Relaxed crystal structures

Sr2MgP2 (Cmc21), relaxed in r2SCAN+rVV10:
{"group": "Cmc2_1", "cell": {"a": 4.321, "b": 16.373, "c": 7.532}, "sites": [["Sr", "4a", 0, 0.0386, 0], ["Sr", "4a", 0, 0.2038, 0.3342], ["Mg", "4a", 0, 0.4052, 0.1474], ["P", "4a", 0, 0.1706, 0.7289], ["P", "4a", 0, 0.4415, 0.7992]]}

Mg2ZnP2 (P3m1), relaxed in r2SCAN+rVV10:
{"group": "P3m1", "cell": {"a": 4.006, "c": 6.527}, "sites": [["Mg", "1a", 0, 0, 0], ["Mg", "1b", "1/3", "2/3", 0.3601], ["Zn", "1c", "2/3", "1/3", 0.7277], ["P", "1a", 0, 0, 0.609], ["P", "1c", "2/3", "1/3", 0.134]]}

Na2SiP2 (Ibam), relaxed in r2SCAN+rVV10:
{"group": "Ibam", "cell": {"a": 6.308, "b": 11.41, "c": 5.96}, "sites": [["Na", "8j", 0.1507, 0.3565, 0], ["Si", "4a", 0, 0, 0.25], ["P", "8j", 0.1888, 0.1057, 0]]}

BaCa2P2 (P-3m1), relaxed in r2SCAN+rVV10:
{"group": "P-3m1", "cell": {"a": 4.752, "c": 7.807}, "sites": [["Ba", "1a", 0, 0, 0], ["Ca", "2d", "1/3", "2/3", 0.3622], ["P", "2d", "1/3", "2/3", 0.7418]]}
